Relaxed point defects in Ga3MgGeP5 (I-42d)

Each is one defect in a periodic cell, named by the atoms that it adds and removes. Nearby atoms may have rearranged, and its site needn't be the most stable one. Unless it was free, the lattice is the bulk crystal's, which may come from another functional.

One P vacancy (Ga48Ge16Mg16P79, charge -3), loosely relaxed in r2SCAN:
159
Lattice="11.0938 0 0 5.5469 11.0938 0 2.7735 -2.7735 27.2256" pbc="T T T"
Ga 0.013 0.004 0.011
Ga 5.556 0.005 0.014
Ga 2.784 2.78 0.013
Ga 8.326 2.779 0.005
Ga 5.554 5.552 0.011
Ga 11.103 5.553 0.012
Ga 8.33 8.326 0.014
Ga 13.875 8.325 0.011
P 1.486 1.306 1.342
P 7.022 1.318 1.342
P 9.632 4.25 1.336
P 4.087 4.255 1.346
P 7.023 6.857 1.34
P 12.573 6.856 1.345
P 9.639 9.796 1.347
P 15.181 9.8 1.337
Mg 5.559 2.793 2.723
Mg 11.12 2.793 2.702
Mg 5.566 8.342 2.709
Mg 11.115 8.335 2.72
Ge 2.797 0.012 2.793
Ge 8.34 0.02 2.776
Ge 8.335 5.558 2.78
Ge 13.884 5.564 2.794
P 9.685 1.367 4.126
P 4.123 6.932 4.146
P 9.671 6.908 4.14
P 7.007 9.756 4.148
P 12.559 9.766 4.141
P 4.135 1.364 4.16
P 6.998 4.225 4.15
P 12.554 4.206 4.151
Ga 5.587 0.014 5.495
Ga 11.12 0.026 5.48
Ga 2.798 2.789 5.548
Ga 8.347 2.787 5.507
Ga 5.567 5.591 5.484
Ga 11.112 5.561 5.476
Ga 8.347 8.332 5.529
Ga 13.892 8.363 5.538
P 6.962 1.4 6.838
P 12.45 1.408 6.841
P 4.245 4.188 6.823
P 9.757 4.173 6.819
P 12.452 6.975 6.812
P 9.774 9.712 6.829
P 6.908 6.987 6.858
P 15.335 9.736 6.853
Ga 13.883 5.587 8.141
Ga 2.824 0.021 8.181
Ga 8.415 0.051 8.235
Ga 5.587 2.775 8.193
Ga 11.117 2.83 8.233
Ga 8.335 5.567 8.161
Ga 11.123 8.345 8.224
Ga 5.603 8.407 8.283
P 4.16 1.452 9.458
P 6.996 4.139 9.5
P 12.581 4.173 9.461
P 9.667 6.985 9.507
P 15.238 7.004 9.503
P 12.573 9.701 9.525
P 9.799 1.431 9.631
P 6.985 9.81 9.626
Ge 13.572 2.471 10.858
Ge 8.344 2.802 10.881
Mg 11.116 5.526 10.948
Ge 8.318 8.329 10.884
Ge 13.956 8.392 10.896
Mg 5.495 -0.014 10.958
Mg 5.44 5.441 10.974
Mg 11.58 0.497 11.376
P 3.919 3.883 12.214
P 7.01 1.47 12.279
P 9.587 4.108 12.323
P 6.93 7.013 12.255
P 12.645 7.018 12.267
P 9.626 9.557 12.332
P 15.294 9.773 12.252
Ga 2.511 0.081 13.339
Ga 11.175 2.517 13.329
Ga 8.322 0.001 13.618
Ga 5.459 2.723 13.576
Ga 13.859 5.434 13.571
Ga 8.25 5.56 13.57
Ga 11.112 8.252 13.575
Ga 16.604 8.347 13.611
P 4.135 1.218 14.83
P 12.324 4.128 14.814
P 6.83 -1.332 14.916
P 6.787 4.217 14.901
P 9.781 6.817 14.919
P 15.289 6.809 14.896
P 12.373 -1.35 14.972
P 9.758 1.3 14.967
Mg 13.838 2.74 16.195
Ge 5.484 -0.006 16.283
Ge 11.047 -0.042 16.331
Mg 8.279 2.765 16.253
Ge 5.513 5.531 16.325
Ge 11.092 5.462 16.284
Mg 8.318 8.295 16.26
Mg 13.842 8.293 16.259
P 4.185 -1.357 17.718
P 9.71 -1.368 17.738
P 6.863 1.314 17.706
P 12.424 1.312 17.705
P 9.72 4.181 17.717
P 15.255 4.178 17.702
P 12.422 6.844 17.707
P 6.881 6.854 17.719
Ga 11.081 2.749 19.006
Ga 5.529 2.752 19.005
Ga 11.087 8.3 19.004
Ga 16.628 8.301 19.017
Ga 8.293 -0.011 19.063
Ga 13.855 -0.01 19.053
Ga 8.31 5.524 19.067
Ga 13.853 5.528 19.056
P 6.914 -1.446 20.404
P 12.468 -1.442 20.4
P 4.145 1.422 20.405
P 9.694 1.419 20.403
P 6.91 4.099 20.402
P 12.462 4.101 20.399
P 9.695 6.97 20.399
P 15.243 6.96 20.403
Ga 5.536 -0.007 21.709
Ga 11.084 -0.007 21.709
Ga 11.084 5.541 21.705
Ga 16.629 5.536 21.716
Ga 8.309 2.766 21.758
Ga 13.854 2.767 21.762
Ga 8.314 8.317 21.76
Ga 13.861 8.315 21.758
P 4.117 -1.34 23.094
P 9.668 -1.344 23.093
P 6.964 1.327 23.091
P 12.51 1.327 23.094
P 9.663 4.207 23.087
P 15.208 4.203 23.096
P 6.966 6.875 23.09
P 12.512 6.875 23.088
Ge 8.321 -0.002 24.457
Ge 13.867 0 24.46
Mg 5.549 2.772 24.53
Mg 11.094 2.778 24.528
Ge 8.321 5.546 24.457
Ge 13.866 5.549 24.458
Mg 11.097 8.322 24.528
Mg 16.645 8.319 24.531
P 7.022 -1.305 25.9
P 12.57 -1.306 25.9
P 9.625 1.309 25.893
P 15.175 1.306 25.9
P 7.019 4.242 25.898
P 12.567 4.243 25.899
P 9.63 6.852 25.896
P 15.173 6.854 25.899

One P vacancy (Ga48Ge16Mg16P79, charge +1), relaxed in r2SCAN:
159
Lattice="11.0938 0 0 5.5469 11.0938 0 2.7735 -2.7735 27.2256" pbc="T T T"
Ga 0.004 0.001 0.01
Ga 5.55 0.002 0.007
Ga 2.776 2.774 0.007
Ga 8.322 2.771 0.007
Ga 5.549 5.546 0.005
Ga 11.096 5.546 0.007
Ga 8.323 8.32 0.007
Ga 13.868 8.32 0.005
P 1.475 1.301 1.34
P 7.017 1.301 1.34
P 4.079 4.246 1.336
P 9.626 4.244 1.335
P 7.017 6.848 1.335
P 12.564 6.849 1.337
P 9.631 9.791 1.335
P 15.173 9.791 1.336
Mg 5.548 2.778 2.695
Mg 11.093 2.772 2.692
Mg 5.549 8.321 2.691
Mg 11.098 8.322 2.694
Ge 2.786 0.001 2.767
Ge 8.322 -0.005 2.768
Ge 8.321 5.546 2.763
Ge 13.869 5.548 2.766
P 4.122 1.35 4.143
P 9.65 1.352 4.134
P 6.981 4.206 4.14
P 12.536 4.192 4.134
P 4.11 6.902 4.139
P 9.658 6.897 4.13
P 6.993 9.743 4.128
P 12.535 9.74 4.144
Ga 11.102 0.005 5.433
Ga 11.095 5.544 5.438
Ga 5.562 0.001 5.46
Ga 2.777 2.769 5.497
Ga 8.311 2.774 5.493
Ga 5.549 5.559 5.456
Ga 8.328 8.32 5.489
Ga 13.871 8.317 5.505
P 6.9 1.391 6.842
P 12.43 1.387 6.812
P 4.21 4.162 6.815
P 9.742 4.161 6.804
P 12.435 6.923 6.822
P 6.895 6.954 6.83
P 9.756 9.7 6.811
P 15.312 9.712 6.815
Ga 2.79 -0.003 8.116
Ga 8.361 0.008 8.136
Ga 8.316 5.542 8.116
Ga 13.869 5.529 8.135
Ga 5.518 2.765 8.192
Ga 11.096 2.805 8.169
Ga 5.55 8.344 8.198
Ga 11.102 8.324 8.171
P 4.061 1.426 9.497
P 9.716 1.428 9.533
P 6.971 4.126 9.489
P 12.543 4.096 9.499
P 9.649 6.972 9.479
P 15.222 6.966 9.495
P 6.979 9.723 9.535
P 12.555 9.682 9.482
Ge 8.309 2.768 10.817
Ge 8.289 8.292 10.821
Ge 13.941 8.382 10.821
Mg 5.549 0.029 10.871
Ge 13.574 2.493 10.913
Mg 5.452 5.443 10.949
Mg 11.158 5.593 10.88
Mg 11.39 0.302 11.043
P 3.919 3.909 12.229
P 9.599 4.145 12.215
P 6.968 6.994 12.248
P 9.67 9.567 12.229
P 15.282 9.743 12.22
P 7.015 1.48 12.269
P 12.637 7.06 12.253
Ga 5.507 2.776 13.55
Ga 13.882 5.511 13.543
Ga 8.303 -0.021 13.553
Ga 8.284 5.581 13.599
Ga 11.151 8.289 13.601
Ga 16.596 8.297 13.553
Ga 3.021 -0.326 13.848
Ga 10.792 3.022 13.821
P 6.862 -1.309 14.927
P 12.351 -1.321 14.921
P 4.257 1.299 14.949
P 9.791 1.271 14.911
P 6.823 4.231 14.897
P 12.398 4.26 14.94
P 15.32 6.825 14.902
P 9.796 6.853 14.914
Mg 8.295 2.782 16.273
Mg 13.856 2.766 16.291
Ge 5.546 5.546 16.343
Mg 8.33 8.303 16.295
Mg 13.875 8.305 16.276
Ge 5.571 -0.018 16.384
Ge 11.112 0.021 16.398
Ge 11.074 5.564 16.383
P 4.195 -1.339 17.727
P 9.744 -1.335 17.715
P 6.909 1.336 17.728
P 12.456 1.344 17.747
P 9.73 4.206 17.72
P 15.289 4.213 17.708
P 6.892 6.88 17.715
P 12.45 6.883 17.728
Ga 5.546 2.782 19.035
Ga 11.093 8.315 19.045
Ga 16.643 8.32 19.039
Ga 8.326 -0.003 19.104
Ga 13.877 -0.004 19.115
Ga 11.088 2.784 19.053
Ga 8.316 5.55 19.098
Ga 13.873 5.543 19.096
P 6.934 -1.436 20.407
P 12.482 -1.438 20.411
P 4.168 1.439 20.41
P 9.708 1.435 20.411
P 6.933 4.115 20.406
P 12.483 4.117 20.411
P 9.706 6.979 20.409
P 15.255 6.983 20.406
Ga 5.553 0.004 21.736
Ga 11.097 0 21.736
Ga 11.095 5.549 21.736
Ga 16.641 5.55 21.733
Ga 8.32 2.775 21.788
Ga 13.87 2.775 21.789
Ga 8.322 8.319 21.792
Ga 13.869 8.321 21.787
P 4.128 -1.333 23.093
P 9.673 -1.334 23.094
P 6.973 1.335 23.097
P 12.521 1.334 23.093
P 9.672 4.214 23.095
P 15.219 4.217 23.095
P 6.97 6.88 23.095
P 12.517 6.884 23.095
Ge 8.323 0 24.47
Ge 13.87 -0.001 24.469
Mg 5.547 2.775 24.541
Mg 11.096 2.773 24.54
Ge 8.321 5.547 24.47
Ge 13.867 5.549 24.469
Mg 11.094 8.321 24.543
Mg 16.643 8.321 24.542
P 7.02 -1.305 25.897
P 12.568 -1.306 25.898
P 9.627 1.305 25.897
P 15.173 1.306 25.897
P 7.019 4.241 25.897
P 12.566 4.24 25.897
P 9.625 6.852 25.899
P 15.172 6.853 25.896

One P vacancy (Ga48Ge16Mg16P79, charge -1), loosely relaxed in r2SCAN:
159
Lattice="11.0938 0 0 5.5469 11.0938 0 2.7735 -2.7735 27.2256" pbc="T T T"
Ga 0.012 0.005 0.009
Ga 5.556 0.005 0.01
Ga 2.783 2.777 0.009
Ga 8.328 2.78 0.001
Ga 5.555 5.55 0.008
Ga 11.104 5.552 0.009
Ga 8.329 8.326 0.009
Ga 13.875 8.325 0.006
P 1.485 1.305 1.342
P 7.021 1.319 1.336
P 9.634 4.25 1.334
P 4.084 4.253 1.34
P 7.024 6.855 1.335
P 12.573 6.855 1.341
P 9.637 9.797 1.341
P 15.179 9.802 1.334
Mg 5.557 2.791 2.709
Mg 11.121 2.793 2.697
Mg 5.565 8.341 2.694
Mg 11.111 8.333 2.704
Ge 2.798 0.011 2.783
Ge 8.336 0.022 2.765
Ge 8.335 5.557 2.767
Ge 13.884 5.563 2.782
P 9.68 1.368 4.123
P 6.995 4.226 4.138
P 12.557 4.207 4.148
P 4.127 6.927 4.136
P 9.67 6.907 4.133
P 7.003 9.756 4.14
P 12.553 9.766 4.129
P 4.133 1.366 4.154
Ga 5.584 0.015 5.473
Ga 11.112 0.021 5.46
Ga 2.802 2.792 5.533
Ga 8.341 2.793 5.488
Ga 5.575 5.593 5.467
Ga 11.115 5.566 5.46
Ga 8.342 8.328 5.506
Ga 13.886 8.355 5.501
P 6.949 1.406 6.826
P 12.447 1.405 6.82
P 4.255 4.194 6.818
P 9.747 4.188 6.805
P 12.458 6.974 6.806
P 9.778 9.702 6.809
P 15.318 9.726 6.83
P 6.91 6.983 6.856
Ga 2.822 0.009 8.124
Ga 13.897 5.591 8.115
Ga 8.387 0.032 8.181
Ga 5.602 2.793 8.183
Ga 11.101 2.831 8.177
Ga 8.341 5.577 8.161
Ga 11.125 8.342 8.203
Ga 5.572 8.392 8.245
P 4.152 1.447 9.417
P 12.555 4.187 9.415
P 7.027 4.136 9.523
P 9.675 7 9.528
P 15.234 6.998 9.508
P 12.556 9.711 9.514
P 9.777 1.415 9.564
P 6.981 9.783 9.571
Ge 13.583 2.511 10.724
Mg 5.485 0.014 10.931
Ge 8.374 2.757 10.86
Mg 11.139 5.534 10.937
Ge 8.292 8.342 10.867
Ge 13.939 8.399 10.861
Mg 5.452 5.439 10.964
Mg 11.521 0.427 11.187
P 3.879 3.898 12.179
P 15.315 9.743 12.235
P 7.018 1.465 12.27
P 9.771 3.93 12.317
P 7.011 6.946 12.259
P 12.575 7.105 12.272
P 9.46 9.734 12.329
Ga 5.454 2.753 13.533
Ga 13.829 5.481 13.533
Ga 8.323 -0.026 13.589
Ga 8.372 5.462 13.573
Ga 16.625 8.283 13.586
Ga 11.02 8.383 13.586
Ga 2.424 0.16 13.667
Ga 11.266 2.438 13.665
P 6.823 -1.313 14.923
P 4.169 1.298 14.901
P 6.801 4.204 14.871
P 12.4 4.176 14.904
P 9.783 6.822 14.908
P 15.289 6.804 14.88
P 12.322 -1.376 15.015
P 9.741 1.238 15.013
Mg 13.837 8.282 16.245
Ge 5.503 -0.002 16.323
Mg 8.274 2.781 16.263
Mg 13.863 2.765 16.31
Ge 5.533 5.534 16.31
Ge 11.083 5.497 16.32
Mg 8.336 8.287 16.282
Ge 11.02 -0.078 16.42
P 4.188 -1.35 17.721
P 6.872 1.322 17.71
P 12.417 1.293 17.726
P 9.721 4.189 17.713
P 15.292 4.211 17.725
P 12.431 6.847 17.705
P 6.881 6.86 17.71
P 9.675 -1.399 17.768
Ga 5.542 2.764 19.025
Ga 11.078 2.751 19.021
Ga 11.087 8.298 19.017
Ga 16.626 8.287 19.036
Ga 8.276 -0.018 19.094
Ga 13.858 -0.017 19.087
Ga 8.309 5.531 19.077
Ga 13.861 5.535 19.081
P 6.907 -1.455 20.416
P 12.464 -1.45 20.403
P 4.152 1.426 20.404
P 9.686 1.419 20.401
P 6.923 4.103 20.408
P 12.466 4.099 20.396
P 9.694 6.971 20.399
P 15.245 6.96 20.417
Ga 5.533 -0.008 21.726
Ga 11.081 -0.008 21.717
Ga 11.086 5.541 21.713
Ga 16.632 5.532 21.732
Ga 8.315 2.769 21.775
Ga 13.857 2.766 21.77
Ga 8.312 8.315 21.772
Ga 13.862 8.313 21.779
P 4.115 -1.341 23.095
P 9.667 -1.342 23.095
P 6.966 1.328 23.091
P 12.508 1.327 23.088
P 9.669 4.209 23.091
P 15.209 4.198 23.098
P 6.968 6.872 23.092
P 12.51 6.872 23.091
Ge 8.321 0 24.461
Ge 13.865 0.001 24.462
Mg 5.55 2.769 24.538
Mg 11.098 2.776 24.533
Ge 8.323 5.546 24.463
Ge 13.867 5.546 24.462
Mg 11.097 8.322 24.534
Mg 16.647 8.319 24.535
P 7.023 -1.305 25.897
P 12.57 -1.306 25.898
P 9.626 1.309 25.892
P 15.173 1.303 25.898
P 7.021 4.24 25.897
P 12.569 4.242 25.899
P 9.629 6.853 25.896
P 15.173 6.853 25.895

One P vacancy (Ga48Ge16Mg16P79, charge -2, atomic moments summing to 0.5 μB), loosely relaxed in r2SCAN:
159
Lattice="11.0938 0 0 5.5469 11.0938 0 2.7735 -2.7735 27.2256" pbc="T T T"
Ga 0.015 0.005 0.011
Ga 5.557 0.006 0.013
Ga 2.784 2.779 0.012
Ga 8.327 2.78 0.004
Ga 5.555 5.552 0.011
Ga 11.104 5.553 0.011
Ga 8.331 8.327 0.013
Ga 13.876 8.325 0.01
P 1.489 1.306 1.345
P 7.024 1.319 1.342
P 4.087 4.255 1.345
P 9.635 4.251 1.337
P 7.025 6.858 1.339
P 12.574 6.857 1.345
P 9.64 9.798 1.346
P 15.181 9.802 1.336
Mg 5.563 2.796 2.718
Mg 11.125 2.797 2.7
Mg 5.568 8.345 2.704
Mg 11.116 8.337 2.715
Ge 2.801 0.014 2.792
Ge 8.342 0.023 2.773
Ge 8.339 5.562 2.775
Ge 13.887 5.566 2.789
P 9.687 1.372 4.125
P 7.001 4.23 4.146
P 4.128 6.933 4.144
P 9.673 6.91 4.14
P 7.008 9.759 4.148
P 12.559 9.77 4.137
P 4.137 1.37 4.16
P 12.558 4.212 4.152
Ga 5.591 0.022 5.485
Ga 11.12 0.029 5.472
Ga 2.803 2.797 5.542
Ga 8.347 2.793 5.497
Ga 5.575 5.597 5.476
Ga 11.118 5.568 5.471
Ga 8.348 8.334 5.521
Ga 13.892 8.364 5.521
P 6.962 1.408 6.837
P 12.454 1.411 6.832
P 4.253 4.197 6.821
P 9.754 4.184 6.811
P 12.461 6.979 6.811
P 9.782 9.712 6.819
P 15.333 9.735 6.842
P 6.912 6.99 6.86
Ga 13.894 5.594 8.13
Ga 2.827 0.018 8.153
Ga 8.413 0.046 8.21
Ga 5.597 2.789 8.187
Ga 11.113 2.835 8.201
Ga 8.342 5.575 8.16
Ga 11.129 8.349 8.214
Ga 5.595 8.409 8.266
P 4.161 1.454 9.438
P 12.571 4.183 9.438
P 7.013 4.142 9.509
P 9.674 6.996 9.514
P 15.243 7.006 9.503
P 12.571 9.711 9.518
P 9.799 1.429 9.606
P 6.985 9.811 9.607
Ge 13.586 2.499 10.784
Mg 5.496 0.001 10.943
Ge 8.356 2.784 10.869
Mg 11.128 5.536 10.939
Ge 8.306 8.336 10.87
Ge 13.95 8.396 10.877
Mg 5.449 5.444 10.969
Mg 11.571 0.482 11.316
P 3.902 3.895 12.196
P 15.304 9.76 12.239
P 7.013 1.47 12.274
P 9.661 4.041 12.314
P 6.966 6.988 12.256
P 12.616 7.057 12.268
P 9.563 9.625 12.324
Ga 2.476 0.08 13.491
Ga 11.184 2.486 13.482
Ga 8.319 -0.017 13.599
Ga 5.451 2.737 13.555
Ga 8.3 5.519 13.571
Ga 13.843 5.455 13.554
Ga 11.073 8.304 13.579
Ga 16.606 8.318 13.597
P 6.825 -1.327 14.917
P 4.145 1.25 14.859
P 12.355 4.142 14.852
P 6.792 4.208 14.887
P 9.779 6.818 14.916
P 15.286 6.806 14.889
P 12.347 -1.371 14.996
P 9.74 1.269 14.988
Mg 13.845 2.746 16.246
Ge 5.488 -0.008 16.298
Mg 8.27 2.769 16.261
Ge 5.519 5.529 16.316
Ge 11.085 5.473 16.297
Mg 8.324 8.284 16.277
Mg 13.836 8.285 16.253
Ge 11.035 -0.056 16.37
P 4.183 -1.355 17.719
P 9.693 -1.383 17.748
P 6.861 1.311 17.708
P 12.419 1.3 17.718
P 9.718 4.182 17.713
P 15.268 4.188 17.709
P 6.877 6.849 17.716
P 12.421 6.839 17.705
Ga 11.075 2.747 19.013
Ga 5.528 2.753 19.014
Ga 11.083 8.295 19.009
Ga 16.623 8.29 19.024
Ga 8.281 -0.021 19.078
Ga 13.852 -0.02 19.074
Ga 8.305 5.52 19.073
Ga 13.853 5.525 19.068
P 6.906 -1.455 20.409
P 12.461 -1.452 20.402
P 4.143 1.42 20.406
P 9.686 1.415 20.401
P 6.911 4.095 20.403
P 12.459 4.096 20.397
P 9.691 6.966 20.398
P 15.24 6.956 20.408
Ga 5.53 -0.012 21.717
Ga 11.08 -0.012 21.712
Ga 11.081 5.537 21.709
Ga 16.627 5.53 21.723
Ga 8.307 2.763 21.764
Ga 13.852 2.765 21.766
Ga 8.31 8.311 21.765
Ga 13.858 8.309 21.767
P 4.113 -1.343 23.094
P 9.664 -1.345 23.092
P 6.963 1.323 23.09
P 12.506 1.325 23.09
P 9.662 4.203 23.088
P 15.206 4.198 23.097
P 6.963 6.87 23.09
P 12.508 6.871 23.09
Ge 8.32 -0.003 24.459
Ge 13.864 -0.001 24.461
Mg 5.55 2.77 24.533
Mg 11.095 2.776 24.53
Ge 8.322 5.545 24.458
Ge 13.866 5.547 24.461
Mg 11.096 8.321 24.531
Mg 16.645 8.319 24.532
P 7.022 -1.306 25.9
P 12.57 -1.307 25.9
P 9.625 1.309 25.893
P 15.174 1.305 25.898
P 7.021 4.241 25.898
P 12.568 4.242 25.899
P 9.629 6.851 25.896
P 15.174 6.853 25.898

One Mg vacancy (Ga48Ge16Mg15P80, charge -2), relaxed in r2SCAN:
159
Lattice="11.0938 0 0 5.5469 11.0938 0 2.7735 -2.7735 27.2256" pbc="T T T"
Ga 5.548 0 0.017
Ga 11.095 0 0.018
Ga 2.776 2.773 0.017
Ga 8.321 2.773 0.018
Ga 5.549 5.547 0.017
Ga 11.095 5.547 0.016
Ga 8.321 8.321 0.017
Ga 13.866 8.32 0.016
P 1.474 1.299 1.345
P 7.016 1.3 1.347
P 4.078 4.247 1.346
P 9.625 4.247 1.345
P 7.018 6.847 1.347
P 12.564 6.847 1.347
P 9.627 9.792 1.346
P 15.169 9.793 1.344
Mg 5.545 2.773 2.717
Mg 11.094 2.771 2.713
Mg 5.548 8.323 2.713
Mg 11.096 8.32 2.718
Ge 2.777 -0.002 2.792
Ge 8.319 -0.002 2.792
Ge 8.322 5.546 2.793
Ge 13.868 5.547 2.793
P 9.657 1.349 4.147
P 4.111 6.9 4.149
P 6.99 9.738 4.149
P 4.112 1.349 4.153
P 6.985 4.195 4.15
P 12.534 4.19 4.151
P 9.66 6.896 4.15
P 12.534 9.738 4.154
Ga 5.551 -0.003 5.488
Ga 11.098 -0.002 5.482
Ga 2.767 2.76 5.54
Ga 8.321 2.77 5.534
Ga 11.094 5.535 5.482
Ga 5.551 5.554 5.481
Ga 8.326 8.316 5.537
Ga 13.881 8.326 5.541
P 6.901 1.382 6.843
P 12.429 1.384 6.848
P 9.762 4.137 6.844
P 4.207 4.157 6.832
P 12.437 6.933 6.832
P 6.881 6.951 6.845
P 9.744 9.71 6.843
P 15.309 9.708 6.846
Ga 8.322 5.544 8.139
Ga 2.71 -0.05 8.21
Ga 8.386 0.045 8.21
Ga 5.546 2.764 8.209
Ga 13.87 5.546 8.168
Ga 11.098 8.327 8.209
Ga 11.05 2.709 8.266
Ga 5.595 8.383 8.266
P 4.085 1.421 9.496
P 7 4.113 9.498
P 12.535 4.103 9.497
P 9.645 6.976 9.499
P 15.202 6.99 9.499
P 12.555 9.67 9.499
P 9.797 1.278 9.656
P 6.846 9.813 9.657
Ge 8.378 2.721 10.808
Ge 8.266 8.37 10.807
Mg 5.545 0 10.925
Ge 13.81 2.716 10.897
Mg 5.546 5.544 10.924
Mg 11.098 5.547 10.925
Ge 13.925 8.377 10.899
P 12.405 1.313 12.1
P 15.33 9.78 12.103
P 7.036 1.472 12.267
P 4.066 4.062 12.267
P 9.629 4.058 12.27
P 7.013 7.035 12.269
P 12.576 7.029 12.269
P 9.603 9.621 12.268
Ga 2.701 0.041 13.512
Ga 8.39 -0.041 13.513
Ga 11.139 2.701 13.514
Ga 16.593 8.387 13.513
Ga 5.547 2.76 13.577
Ga 8.319 5.544 13.565
Ga 13.867 5.543 13.59
Ga 11.092 8.328 13.576
P 6.864 -1.297 14.895
P 12.392 -1.307 14.904
P 4.227 1.293 14.897
P 9.794 1.303 14.908
P 6.844 4.244 14.916
P 12.39 4.217 14.899
P 9.793 6.847 14.916
P 15.341 6.873 14.9
Mg 8.323 2.767 16.25
Mg 8.316 8.326 16.249
Ge 5.546 -0.002 16.309
Ge 11.095 -0.001 16.318
Mg 13.871 2.77 16.255
Ge 11.101 5.533 16.32
Ge 5.538 5.558 16.322
Mg 13.862 8.324 16.256
P 4.197 -1.336 17.711
P 9.745 -1.335 17.715
P 6.896 1.334 17.71
P 12.443 1.335 17.715
P 9.742 4.208 17.712
P 15.288 4.213 17.716
P 6.897 6.885 17.713
P 12.444 6.88 17.715
Ga 5.548 2.773 19.017
Ga 11.095 2.772 19.02
Ga 11.093 8.321 19.018
Ga 16.641 8.322 19.021
Ga 8.32 -0.001 19.069
Ga 13.866 -0.001 19.069
Ga 8.321 5.547 19.07
Ga 13.866 5.547 19.074
P 6.932 -1.432 20.405
P 12.479 -1.432 20.407
P 4.16 1.433 20.402
P 9.707 1.433 20.404
P 6.933 4.114 20.404
P 12.48 4.114 20.407
P 9.708 6.98 20.403
P 15.255 6.98 20.405
Ga 5.545 0.003 21.718
Ga 11.092 0.002 21.72
Ga 11.094 5.549 21.72
Ga 16.642 5.549 21.72
Ga 8.321 2.774 21.77
Ga 13.869 2.773 21.77
Ga 8.322 8.321 21.769
Ga 13.868 8.322 21.769
P 4.123 -1.333 23.094
P 9.669 -1.333 23.095
P 6.972 1.333 23.094
P 12.52 1.333 23.095
P 9.67 4.214 23.095
P 15.217 4.215 23.094
P 6.973 6.882 23.095
P 12.519 6.882 23.094
Ge 8.321 0.001 24.469
Ge 13.868 0 24.469
Mg 5.548 2.773 24.535
Mg 11.095 2.774 24.535
Ge 8.32 5.547 24.468
Ge 13.867 5.547 24.467
Mg 11.093 8.321 24.536
Mg 16.641 8.321 24.536
P 7.016 -1.308 25.901
P 12.564 -1.307 25.903
P 9.627 1.308 25.902
P 15.173 1.307 25.902
P 7.016 4.239 25.902
P 12.563 4.24 25.902
P 9.624 6.854 25.902
P 15.172 6.855 25.9
